Relaxed point defects in Bi3ScS6 (R-3)

Each is one defect in a periodic cell, named by the atoms that it adds and removes. Nearby atoms may have rearranged, and its site needn't be the most stable one. Unless it was free, the lattice is the bulk crystal's, which may come from another functional.

One Bi vacancy (Bi17S36Sc6, net moment 0.9 μB), relaxed in r2SCAN+rVV10:
59
Lattice="-5.8703 10.1676 0 11.7405 0 0 -17.6108 10.1676 -13.0884" pbc="T T T"
S -15.511 16.686 -12.385
S -18.593 18.937 -12.328
S -18.873 15.132 -12.183
S -10.951 18.2 -11.688
Bi -11.177 10.923 -11.307
Bi -14.848 14.389 -11.253
Bi -9.606 15.448 -11.314
S -7.163 10.806 -11.116
S -5.211 11.489 -11.115
Sc -17.628 17.022 -10.924
Bi -3.225 9.482 -10.46
Bi -13.374 18.198 -10.53
S -12.672 15.437 -10.369
S -9.79 13.034 -10.264
S -13.295 11.939 -10.24
S -10.365 8.773 -9.782
S -7.987 17.269 -9.485
S -16.366 15.568 -9.298
Sc -11.829 13.547 -8.793
S -7.148 8.384 -7.969
S -3.761 9.814 -7.888
S -6.751 12.317 -7.947
S -10.455 15.199 -7.38
S -11.031 11.631 -7.265
S -13.789 13.873 -7.174
Bi -9.893 8.891 -7.043
Bi -5.059 14.181 -7.018
Bi -2.815 7.335 -6.925
Sc -5.941 10.308 -6.629
Bi -8.9 12.972 -6.253
Bi -6.758 6.107 -6.151
Bi -1.879 11.437 -6.15
S -1.297 5.188 -5.886
S -0.696 8.698 -5.921
S 2.122 6.531 -5.813
S -8.159 10.422 -5.304
S -5.146 8.204 -5.161
S -4.536 11.887 -5.205
Sc 0.054 6.786 -4.372
S -1.312 11.858 -3.582
S -3.648 3.084 -3.535
S 5.18 5.387 -3.548
S 0.753 4.818 -2.865
S -2.035 7.082 -2.857
S 1.313 8.349 -2.787
Bi 3.072 10.754 -2.654
Bi 1.948 2.149 -2.621
Bi -4.978 7.475 -2.612
Sc 5.917 3.358 -2.157
Bi 2.84 6.076 -1.833
Bi -0.889 9.426 -1.812
Bi -1.875 4.628 -1.707
S -0.717 1.896 -1.56
S 4.529 8.541 -1.483
S -3.77 9.89 -1.475
S 6.78 1.306 -0.849
S 3.718 3.65 -0.807
S 7.269 5.06 -0.772
Sc -5.838 10.121 -0.11
